Relaxed structures: P31c Si3N4(10-10) on P-43m Cu3VS4(110)

1 cell of Si3N4(10-10) on 1 of Cu3VS4(110), with [0001] along [001]; the film is strained by −2.4% and −4.8% in the plane and +2.4% along its normal. The learned potential PET-MAD placed the film on the substrate, for up to three pairs of terminations. DFT then relaxed up to 6 Å on each side of the interface, with the rest of the substrate held and the rest of the film rigid, and the same atoms of each slab alone.

The interface (18 Cu, 48 N, 24 S, 36 Si and 6 V atoms), relaxed in r2SCAN+rVV10:
132
Lattice="5.3421 0 0 0 7.5549 0 0 0 57.6" pbc="T T F"
S 3.956 0.12 7.23
Cu 2.902 1.986 7.592
Cu 0 0.023 9.041
S 1.426 5.793 9.002
V 2.669 7.538 9.036
S 1.362 1.861 9.124
S 3.94 7.523 10.841
Cu 2.628 5.657 10.93
Cu 2.695 1.869 10.968
S 3.943 3.78 11.046
S 1.397 1.975 12.845
Cu 0 3.777 12.845
V 2.671 3.777 12.845
S 1.397 5.58 12.845
S 3.945 3.777 14.647
Cu 2.671 1.889 14.733
Cu 2.671 5.666 14.733
S 3.945 0 14.82
Cu 0 0 16.622
V 2.671 0 16.622
S 1.397 1.802 16.622
S 1.397 5.753 16.622
S 3.945 0 18.424
Cu 2.671 1.889 18.511
Cu 2.671 5.666 18.511
S 3.945 3.777 18.598
S 1.397 1.975 20.4
Cu 0 3.777 20.4
V 2.671 3.777 20.4
S 1.397 5.58 20.4
S 3.945 3.777 22.202
Cu 2.671 1.889 22.288
Cu 2.671 5.666 22.288
S 3.945 0 22.375
Cu 0.009 0 24.16
S 1.408 1.799 24.197
S 1.392 5.747 24.164
V 2.672 7.541 24.173
Cu 2.815 1.888 25.962
S 3.987 3.766 26.026
Cu 2.701 5.66 26.012
S 3.978 7.534 25.964
Cu 0.159 3.862 27.709
V 2.805 3.838 27.909
S 1.539 5.677 27.964
S 1.441 2.036 28.381
S 4.171 3.978 29.454
Cu 2.869 5.703 29.735
Si 1.452 2.023 30.612
N 3.032 1.665 31.134
N 3.508 6.465 31.317
N 0.332 1.035 31.424
N 1.544 3.546 31.482
Si 4.053 0.428 31.553
N 4.24 4.109 32.018
Si 3.037 3.023 32.194
Si 0.409 3.905 32.688
Si 4.05 5.722 32.779
Si 0.471 1.049 33.186
N 4.305 0.239 33.37
N 0.334 5.44 33.406
N 0.438 2.62 33.846
N 1.703 0.208 33.903
N 3.073 2.593 33.87
N 2.959 5.354 34.089
Si 3.126 0.976 34.398
Si 1.478 6.157 34.406
Si 3.14 3.899 34.965
Si 0.471 2.877 35.536
N 1.818 3.762 36.019
N 4.471 3.81 36.013
N 3.083 0.844 36.126
N 1.18 6.332 36.104
N 0.357 1.453 36.475
Si 1.565 0.308 36.78
Si 1.559 5.019 37.141
Si 4.231 1.24 37.333
Si 4.235 4.085 37.695
N 3.027 5.231 37.998
N 0.376 4.682 38.322
N 3.874 2.557 38.371
N 1.808 0.012 38.469
N 4.492 7.547 38.492
Si 3.153 6.637 38.958
Si 0.493 0.097 39.531
Si 0.483 4.774 40.041
Si 4.187 2.368 40.056
N 0.332 1.573 40.358
N 4.459 3.955 40.626
N 1.788 3.952 40.712
N 0.491 6.369 40.67
N 3.162 6.37 40.668
N 3.005 1.575 40.983
Si 1.515 2.368 41.284
Si 3.152 4.776 41.296
Si 3.163 0.097 41.807
Si 0.48 6.638 42.38
N 1.817 7.55 42.844
N 4.477 0.009 42.871
N 1.201 2.558 42.968
N 3.047 4.682 43.016
N 0.357 5.231 43.339
Si 1.565 4.085 43.644
Si 1.559 1.241 44.005
Si 4.231 5.018 44.197
Si 4.235 0.307 44.559
N 3.027 1.453 44.862
N 0.376 0.905 45.186
N 3.874 6.334 45.235
N 1.803 3.825 45.326
N 4.501 3.759 45.305
Si 3.147 2.888 45.782
Si 0.47 3.894 46.378
Si 0.443 0.996 46.909
Si 4.149 6.144 46.952
N 0.272 5.305 47.302
N 4.375 0.211 47.414
N 0.434 2.6 47.485
N 3.142 2.639 47.464
N 1.624 0.278 47.876
N 2.973 5.438 47.929
Si 3.096 1.046 48.04
Si 3.135 3.913 48.628
Si 1.345 5.589 48.67
Si 0.492 3.006 49.169
N 1.698 4.032 49.463
Si 1.339 0.294 49.707
N 2.969 0.961 49.835
N 4.298 3.512 49.8
N 0.776 6.389 50.009
N 0.423 1.615 50.234
Si 4.141 1.944 50.407

The strained slab of P31c Si3N4(10-10) alone (48 N and 36 Si atoms), relaxed in r2SCAN+rVV10:
84
Lattice="5.3421 0 0 0 7.5549 0 0 0 33.6" pbc="T T F"
Si 1.474 1.93 7.085
N 3.091 1.611 7.212
N 3.458 6.382 7.425
N 0.297 0.948 7.605
Si 4.012 0.292 7.739
N 1.62 3.501 7.666
N 4.367 4.042 7.988
Si 3.168 3.007 8.284
Si 0.458 3.918 8.833
Si 4.012 5.602 8.786
Si 0.423 1.052 9.411
N 0.289 5.442 9.531
N 4.284 0.282 9.558
N 1.692 0.215 10.048
N 0.458 2.643 9.999
N 3.098 2.605 9.973
N 2.927 5.306 10.141
Si 3.107 0.997 10.545
Si 1.466 6.147 10.508
Si 3.132 3.903 11.082
Si 0.465 2.897 11.685
N 4.461 3.829 12.142
N 1.821 3.768 12.155
N 1.197 6.336 12.219
N 3.064 0.874 12.266
N 0.347 1.462 12.607
Si 1.555 0.317 12.912
Si 1.549 5.028 13.273
Si 4.221 1.249 13.465
Si 4.225 4.094 13.827
N 3.017 5.24 14.13
N 3.864 2.566 14.503
N 0.366 4.691 14.454
N 1.798 0.021 14.601
N 4.482 0.001 14.624
Si 3.143 6.646 15.089
Si 0.483 0.106 15.663
Si 4.177 2.377 16.188
Si 0.473 4.783 16.173
N 0.323 1.582 16.49
N 1.778 3.962 16.844
N 4.449 3.964 16.758
N 0.482 6.378 16.802
N 3.152 6.379 16.8
N 2.995 1.584 17.115
Si 1.506 2.377 17.416
Si 3.143 4.785 17.428
Si 3.153 0.106 17.939
Si 0.47 6.647 18.512
N 1.807 0.004 18.976
N 4.467 0.019 19.003
N 1.191 2.567 19.1
N 3.037 4.691 19.148
N 0.347 5.24 19.471
Si 1.555 4.094 19.776
Si 1.549 1.25 20.137
Si 4.221 5.027 20.329
Si 4.225 0.316 20.691
N 3.017 1.463 20.994
N 0.366 0.914 21.318
N 4.492 3.769 21.437
N 3.864 6.343 21.367
N 1.793 3.834 21.458
Si 3.137 2.897 21.913
Si 0.46 3.903 22.51
Si 0.434 1.005 23.041
Si 4.139 6.153 23.084
N 0.262 5.314 23.434
N 4.366 0.22 23.546
N 0.424 2.609 23.616
N 3.132 2.648 23.596
N 1.614 0.287 24.008
N 2.963 5.447 24.061
Si 3.086 1.055 24.172
Si 3.125 3.922 24.76
Si 1.335 5.598 24.802
Si 0.482 3.016 25.3
N 1.689 4.041 25.595
Si 1.33 0.304 25.839
N 4.288 3.521 25.932
N 2.959 0.97 25.967
N 0.766 6.398 26.141
N 0.414 1.624 26.366
Si 4.131 1.953 26.539

The interface (18 Cu, 48 N, 24 S, 36 Si and 6 V atoms), relaxed in r2SCAN+rVV10:
132
Lattice="5.3421 0 0 0 7.5549 0 0 0 57.6" pbc="T T F"
S 3.956 0.12 6.577
Cu 2.902 1.986 6.939
S 1.426 5.793 8.349
Cu 0 0.023 8.388
V 2.669 7.538 8.383
S 1.362 1.861 8.471
S 3.94 7.523 10.188
Cu 2.695 1.869 10.315
Cu 2.628 5.657 10.277
S 3.943 3.78 10.393
S 1.397 1.975 12.191
Cu 0 3.777 12.191
V 2.671 3.777 12.191
S 1.397 5.58 12.191
S 3.945 3.777 13.994
Cu 2.671 1.889 14.08
Cu 2.671 5.666 14.08
S 3.945 0 14.167
Cu 0 0 15.969
V 2.671 0 15.969
S 1.397 1.802 15.969
S 1.397 5.753 15.969
S 3.945 0 17.771
Cu 2.671 1.889 17.858
S 3.945 3.777 17.944
Cu 2.671 5.666 17.858
S 1.397 1.975 19.746
Cu 0 3.777 19.746
V 2.671 3.777 19.746
S 1.397 5.58 19.746
S 3.945 3.777 21.549
Cu 2.671 1.889 21.635
Cu 2.671 5.666 21.635
S 3.945 0 21.722
S 1.385 1.796 23.517
S 1.388 5.748 23.508
V 2.661 7.554 23.519
Cu 5.332 7.552 23.528
S 3.927 7.549 25.325
Cu 2.615 1.869 25.436
Cu 2.697 5.632 25.362
S 3.921 3.737 25.514
S 1.353 5.548 27.2
S 1.372 2 27.323
V 2.605 3.759 27.297
Cu 5.265 3.758 27.337
S 3.831 3.768 29.199
Cu 1.838 5.095 29.344
N 0.271 6.205 30.204
N 1.061 3.662 30.559
N 2.23 0.878 30.814
Si 5.102 4.673 30.813
Si 1.317 7.05 31.13
Si 1.258 2.299 31.45
Si 3.52 1.222 32.075
N 5.051 2.021 32.285
N 4.508 4.718 32.476
N 2.45 2.399 32.686
N 0.994 6.798 32.776
N 3.595 7.364 33.047
Si 4.813 6.204 33.302
Si 4.761 3.332 33.526
Si 2.15 7.157 33.962
Si 2.136 2.511 34.323
N 0.853 3.586 34.516
N 1.792 0.944 34.943
N 3.653 3.087 34.866
N 5.029 5.919 34.991
N 2.379 5.895 35.081
Si 1.018 4.98 35.496
Si 3.745 6.004 36.089
Si 2.125 0.727 36.608
Si 3.763 3.133 36.593
N 3.612 7.487 36.91
N 2.397 2.314 37.178
N 1.1 4.729 37.22
N 3.771 4.727 37.223
N 5.068 2.311 37.264
N 0.943 7.488 37.535
Si 4.795 0.727 37.836
Si 1.09 3.134 37.848
Si 1.101 6.011 38.359
Si 3.76 4.996 38.932
N 2.414 5.923 39.423
N 5.097 5.909 39.396
N 4.481 0.917 39.52
N 0.985 3.04 39.568
N 3.637 3.589 39.891
Si 4.845 2.444 40.196
Si 4.838 7.155 40.557
Si 2.169 3.376 40.749
Si 2.172 6.221 41.111
N 0.965 7.367 41.414
N 3.656 6.818 41.738
N 1.812 4.693 41.787
N 2.429 2.128 41.908
N 5.088 2.148 41.886
Si 1.091 1.219 42.374
Si 3.773 2.233 42.947
Si 2.125 4.504 43.472
Si 3.763 6.91 43.457
N 3.612 3.709 43.774
N 2.397 6.091 44.042
N 3.771 0.95 44.087
N 1.1 0.951 44.084
N 5.068 6.089 44.128
N 0.943 3.711 44.399
Si 4.795 4.504 44.7
Si 1.09 6.912 44.712
Si 1.101 2.233 45.223
Si 3.71 1.198 45.803
N 5.071 2.11 46.22
N 2.388 2.151 46.305
N 4.464 4.719 46.364
N 0.987 6.858 46.444
N 3.538 7.35 46.753
Si 4.815 6.283 46.995
Si 4.842 3.374 47.334
Si 2.125 7.086 47.758
Si 2.166 2.445 47.994
N 0.938 3.595 48.232
N 3.694 3.023 48.52
N 5.088 6.198 48.646
N 1.94 0.93 48.803
N 2.377 5.767 48.977
Si 0.83 5.002 49.217
Si 3.885 6.062 49.89
Si 3.904 3.326 50.181
Si 2.722 0.978 50.376
N 4.894 4.643 50.496
N 3.625 7.309 50.928
N 2.812 2.507 51.046

The strained slab of P31c Si3N4(10-10) alone (48 N and 36 Si atoms), relaxed in r2SCAN+rVV10:
84
Lattice="5.3421 0 0 0 7.5549 0 0 0 34.56" pbc="T T F"
N 0.131 6.275 6.881
N 0.929 3.523 6.985
N 2.199 0.874 7.435
Si 0.046 4.753 7.55
Si 1.215 7.107 7.744
Si 1.197 2.289 8.038
Si 3.477 1.224 8.703
N 5.022 1.993 8.94
N 4.597 4.706 9.115
N 2.401 2.428 9.283
N 0.993 6.809 9.406
N 3.581 7.364 9.68
Si 4.812 6.221 9.936
Si 4.772 3.311 10.167
Si 2.145 7.155 10.592
Si 2.125 2.51 10.935
N 0.845 3.573 11.172
N 3.641 3.085 11.485
N 1.787 0.946 11.567
N 5.025 5.925 11.624
N 2.372 5.89 11.708
Si 1.01 4.98 12.126
Si 3.737 6.006 12.716
Si 2.114 0.728 13.233
Si 3.752 3.135 13.219
N 3.601 7.488 13.535
N 2.386 2.315 13.804
N 1.089 4.73 13.845
N 3.76 4.729 13.848
N 5.057 2.313 13.889
N 0.932 7.49 14.161
Si 4.784 0.728 14.461
Si 1.079 3.136 14.474
Si 1.09 6.012 14.985
Si 3.749 4.998 15.557
N 2.404 5.924 16.048
N 5.086 5.91 16.022
N 4.47 0.918 16.145
N 0.974 3.042 16.193
N 3.626 3.591 16.517
Si 4.834 2.445 16.822
Si 4.828 7.156 17.183
Si 2.158 3.378 17.374
Si 2.161 6.222 17.737
N 0.954 7.369 18.04
N 1.801 4.694 18.412
N 3.645 6.82 18.364
N 2.418 2.129 18.534
N 5.077 2.15 18.511
Si 1.08 1.22 18.999
Si 3.762 2.235 19.573
Si 2.114 4.505 20.097
Si 3.752 6.912 20.083
N 3.601 3.711 20.399
N 1.089 0.953 20.709
N 3.76 0.951 20.712
N 2.386 6.093 20.668
N 5.057 6.09 20.753
N 0.932 3.712 21.025
Si 4.784 4.505 21.326
Si 1.079 6.913 21.338
Si 1.09 2.235 21.849
Si 3.699 1.2 22.428
N 5.06 2.111 22.846
N 2.377 2.152 22.93
N 4.453 4.721 22.989
N 0.976 6.859 23.069
N 3.528 7.351 23.379
Si 4.804 6.285 23.621
Si 4.831 3.375 23.959
Si 2.114 7.088 24.383
Si 2.155 2.446 24.619
N 0.927 3.596 24.858
N 3.683 3.025 25.146
N 5.077 6.199 25.272
N 1.929 0.931 25.428
N 2.366 5.769 25.603
Si 0.819 5.003 25.842
Si 3.874 6.064 26.516
Si 3.893 3.327 26.806
Si 2.712 0.979 27.002
N 4.883 4.644 27.121
N 3.614 7.311 27.553
N 2.801 2.509 27.671
